Relaxed structures from a DFT study of gaseous TiCp2Me2; name: bis(cyclopentadienyl)dimethyltitanium

They can include metastable forms and fragments. An ion may have rearranged or come apart. Learned potentials proposed many of the starting structures.

The neutral form of TiCp2Me2 (12 C, 16 H and 1 Ti atoms, singlet), relaxed in ωB97X-D3(BJ):
29
pbc="F F F"
Ti 0.003 0.052 0.049
C 2.175 -0.95 0.111
C 1.334 -1.778 -0.664
C 0.315 -2.286 0.186
C 0.544 -1.782 1.487
C 1.683 -0.949 1.438
H 3.034 -0.387 -0.253
H 1.447 -1.992 -1.725
H -0.487 -2.962 -0.103
H -0.066 -1.979 2.366
H 2.087 -0.374 2.269
C -2.223 0.197 -0.815
C -1.491 -0.682 -1.642
C -0.457 0.065 -2.268
C -0.569 1.408 -1.838
C -1.65 1.486 -0.934
H -3.063 -0.073 -0.176
H -1.684 -1.744 -1.778
H 0.278 -0.318 -2.975
H 0.081 2.23 -2.131
H -1.961 2.376 -0.389
C -1.069 0.505 1.844
H -0.375 0.545 2.699
H -1.564 1.485 1.759
H -1.845 -0.245 2.073
C 1.216 1.795 0.312
H 0.583 2.696 0.34
H 1.771 1.736 1.26
H 1.952 1.923 -0.501

The cation of TiCp2Me2 (12 C, 16 H and 1 Ti atoms, charge +1, doublet), relaxed in ωB97X-D3(BJ):
29
pbc="F F F"
Ti -0.044 -0.038 0.007
C 1.378 -1.701 -0.784
C 0.35 -2.318 -0.018
C 0.495 -1.899 1.328
C 1.594 -1.011 1.392
C 2.143 -0.894 0.088
H 1.562 -1.838 -1.849
H -0.397 -3.017 -0.394
H -0.14 -2.189 2.164
H 1.956 -0.511 2.289
H 3.01 -0.296 -0.193
C -0.523 0.804 -2.125
C -1.256 1.574 -1.178
C -2.188 0.724 -0.546
C -2.013 -0.583 -1.075
C -1.01 -0.518 -2.079
H 0.269 1.17 -2.782
H -1.139 2.641 -0.989
H -2.912 1.014 0.213
H -2.583 -1.468 -0.792
H -0.667 -1.35 -2.691
C -0.81 0.645 1.864
H -0.064 0.631 2.671
H -1.259 1.648 1.81
H -1.612 -0.06 2.147
C 1.4 2.122 0.379
H 1.781 2.026 -0.644
H 0.633 2.872 0.582
H 2.047 1.821 1.206

The anion of TiCp2Me2 (12 C, 16 H and 1 Ti atoms, charge -1, doublet), relaxed in ωB97X-D3(BJ):
29
pbc="F F F"
Ti -0.001 0.04 0.046
C 2.12 -1.062 0.499
C 1.515 -1.794 -0.546
C 0.327 -2.388 -0.039
C 0.2 -2.023 1.319
C 1.304 -1.198 1.652
H 3.018 -0.45 0.421
H 1.874 -1.852 -1.575
H -0.387 -2.984 -0.609
H -0.63 -2.276 1.978
H 1.459 -0.695 2.605
C -1.888 -0.205 -1.446
C -0.717 -0.45 -2.206
C 0.036 0.749 -2.266
C -0.691 1.748 -1.566
C -1.872 1.162 -1.062
H -2.653 -0.936 -1.181
H -0.426 -1.408 -2.637
H 1.009 0.88 -2.742
H -0.363 2.771 -1.395
H -2.612 1.656 -0.436
C -1.325 0.551 1.76
H -0.81 0.37 2.724
H -1.608 1.621 1.753
H -2.266 -0.04 1.777
C 1.185 1.808 0.694
H 0.544 2.699 0.837
H 1.676 1.617 1.668
H 1.985 2.088 -0.026
